Relaxed structures: TlNi3O6

Films of TlNi3O6 with (010) faces were cut to different thicknesses. Each has the bulk's composition, and bare surfaces. Indices refer to the conventional cell of the ordered crystal (C2/m). The in-plane lattice was held at the bulk's, and all atoms relaxed.

TlNi3O6 (C2/m), relaxed in r2SCAN:
{"group": "C2/m", "cell": {"a": 4.856, "b": 8.419, "c": 6.702, "beta": 104.04}, "sites": [["Ni", "2d", 0, 0.5, 0.5], ["Ni", "4h", 0, 0.1665, 0.5], ["O", "4i", 0.2172, 0, 0.648], ["O", "8j", 0.2158, 0.3329, 0.6477], ["Tl", "2a", 0, 0, 0]]}

The (010) surface of TlNi3O6 (C2/m), 4.2 Å film, relaxed in r2SCAN:
10
Lattice="6.7026 0.0465 0 -1.2113 4.7023 0 0 0 15.8182" pbc="T T F"
O 4.028 1.172 6.586
O 1.463 3.577 6.586
Ni 2.746 2.374 6.693
Ni 3.351 0.023 7.909
O 1.92 1.214 7.909
Tl -0.606 2.351 7.909
O 3.571 3.535 7.909
Ni 2.746 2.374 9.125
O 4.028 1.172 9.232
O 1.463 3.577 9.232

The (010) surface of TlNi3O6 (C2/m), 4.2 Å film, relaxed in PBEsol:
10
Lattice="6.5461 0.0004 0 -1.2155 4.7174 0 0 0 15.8182" pbc="T T F"
O 3.954 1.166 6.589
O 1.377 3.552 6.589
Ni 2.665 2.359 6.691
Ni 3.273 0 7.909
O 1.835 1.191 7.909
Tl -0.608 2.359 7.909
O 3.496 3.527 7.909
Ni 2.665 2.359 9.127
O 3.954 1.166 9.229
O 1.377 3.552 9.229

The (010) surface of TlNi3O6 (C2/m), 8.4 Å film, spin-polarized, relaxed in r2SCAN:
20
Lattice="6.7026 0.0465 0 -1.2113 4.7023 0 0 0 20.0411" pbc="T T F"
O 4.011 1.133 6.58
Ni 2.746 2.374 6.65
O 1.48 3.616 6.58
Ni 3.351 0.023 7.892
Tl -0.606 2.351 7.878
O 1.985 1.288 7.981
O 3.506 3.461 7.981
O 4.067 1.061 9.337
Ni 2.746 2.374 9.339
O 1.425 3.688 9.337
Ni 3.351 0.023 10.702
O 2.03 1.337 10.704
O 3.461 3.412 10.704
O 4.112 1.109 12.06
Ni 2.746 2.374 12.149
O 1.379 3.639 12.06
Tl 0 0 12.163
Ni 3.351 0.023 13.391
O 2.086 1.264 13.461
O 3.406 3.484 13.461

The (010) surface of TlNi3O6 (C2/m), 8.4 Å film, spin-polarized, relaxed in PBEsol:
20
Lattice="6.5461 0.0004 0 -1.2155 4.7174 0 0 0 20.0411" pbc="T T F"
O 3.916 1.126 6.566
O 1.414 3.592 6.566
Ni 2.665 2.359 6.66
Tl -0.608 2.359 7.841
Ni 3.273 0 7.892
O 1.899 1.261 7.974
O 3.431 3.457 7.974
O 3.987 1.038 9.327
Ni 2.665 2.359 9.334
O 1.344 3.68 9.327
Ni 3.273 0 10.707
O 1.952 1.321 10.714
O 3.379 3.396 10.714
O 4.039 1.098 12.067
Ni 2.665 2.359 12.15
O 1.291 3.62 12.067
Tl 0 0 12.2
Ni 3.273 0 13.381
O 2.022 1.233 13.475
O 3.309 3.484 13.475

The (010) surface of TlNi3O6 (C2/m), 12.7 Å film, spin-polarized, relaxed in r2SCAN:
30
Lattice="6.7026 0.0465 0 -1.2113 4.7023 0 0 0 24.2641" pbc="T T F"
O 4.012 1.133 6.57
Ni 2.746 2.374 6.635
O 1.479 3.616 6.57
Ni 3.351 0.023 7.882
Tl -0.606 2.351 7.871
O 1.985 1.287 7.963
O 3.506 3.462 7.963
O 4.064 1.061 9.335
Ni 2.746 2.374 9.32
O 1.428 3.688 9.335
Ni 3.351 0.023 10.702
O 2.003 1.317 10.659
O 3.488 3.432 10.659
Tl 0 0 12.132
O 4.045 1.053 12.132
Ni 2.746 2.374 12.132
O 1.446 3.696 12.132
Ni 3.351 0.023 13.562
O 2.003 1.317 13.605
O 3.488 3.432 13.605
O 4.064 1.061 14.929
Ni 2.746 2.374 14.944
O 1.428 3.688 14.929
O 1.985 1.287 16.301
O 3.506 3.462 16.301
Ni 3.351 0.023 16.382
Tl -0.606 2.351 16.393
Ni 2.746 2.374 17.629
O 4.012 1.133 17.694
O 1.479 3.616 17.694

The (010) surface of TlNi3O6 (C2/m), 16.9 Å film, spin-polarized, relaxed in r2SCAN:
40
Lattice="6.7026 0.0465 0 -1.2113 4.7023 0 0 0 28.487" pbc="T T F"
O 4.012 1.133 6.563
Ni 2.746 2.374 6.628
O 1.479 3.616 6.563
Ni 3.351 0.023 7.876
Tl -0.606 2.351 7.857
O 1.986 1.286 7.955
O 3.506 3.463 7.955
O 4.065 1.061 9.327
Ni 2.746 2.374 9.314
O 1.427 3.688 9.327
Ni 3.351 0.023 10.694
O 2.004 1.317 10.654
O 3.487 3.432 10.654
Tl 0 0 12.113
O 4.044 1.056 12.123
Ni 2.746 2.374 12.131
O 1.447 3.693 12.123
Ni 3.351 0.023 13.546
O 2.003 1.314 13.609
O 3.488 3.434 13.609
O 4.094 1.083 14.878
Ni 2.746 2.374 14.941
O 1.397 3.666 14.878
Ni 3.351 0.023 16.356
O 2.053 1.342 16.364
Tl -0.606 2.351 16.374
O 3.439 3.407 16.364
O 4.093 1.081 17.834
Ni 2.746 2.374 17.793
O 1.399 3.668 17.834
Ni 3.351 0.023 19.173
O 2.032 1.337 19.16
O 3.459 3.412 19.16
O 4.111 1.111 20.532
O 1.38 3.637 20.532
Tl 0 0 20.63
Ni 2.746 2.374 20.611
Ni 3.351 0.023 21.859
O 2.085 1.264 21.924
O 3.407 3.484 21.924

The (010) surface of TlNi3O6 (C2/m), 16.9 Å film, spin-polarized, relaxed in PBEsol (doubtful):
40
Lattice="6.5461 0.0004 0 -1.2155 4.7174 0 0 0 28.487" pbc="T T F"
O 3.92 1.129 6.576
O 1.411 3.589 6.576
Ni 2.665 2.359 6.676
Tl -0.608 2.359 7.812
Ni 3.273 0 7.896
O 1.886 1.251 7.972
O 3.445 3.466 7.972
O 3.984 1.038 9.334
Ni 2.665 2.359 9.319
O 1.346 3.68 9.334
Ni 3.273 0 10.719
O 1.947 1.334 10.734
O 3.384 3.383 10.734
Tl 0 0 12.106
O 3.991 1.027 12.135
Ni 2.665 2.359 12.141
O 1.339 3.691 12.135
Ni 3.273 0 13.541
O 1.941 1.332 13.547
O 3.389 3.385 13.547
O 3.997 1.027 14.94
Ni 2.665 2.359 14.946
O 1.334 3.691 14.94
Ni 3.273 0 16.346
O 1.947 1.332 16.352
Tl -0.608 2.359 16.381
O 3.383 3.385 16.352
O 3.992 1.025 17.753
Ni 2.665 2.359 17.768
O 1.339 3.693 17.753
Ni 3.273 0 19.169
O 1.954 1.321 19.153
O 3.376 3.397 19.153
O 4.052 1.108 20.515
O 1.278 3.61 20.515
Ni 2.665 2.359 20.591
Tl 0 0 20.675
Ni 3.273 0 21.811
O 2.019 1.231 21.911
O 3.312 3.487 21.911
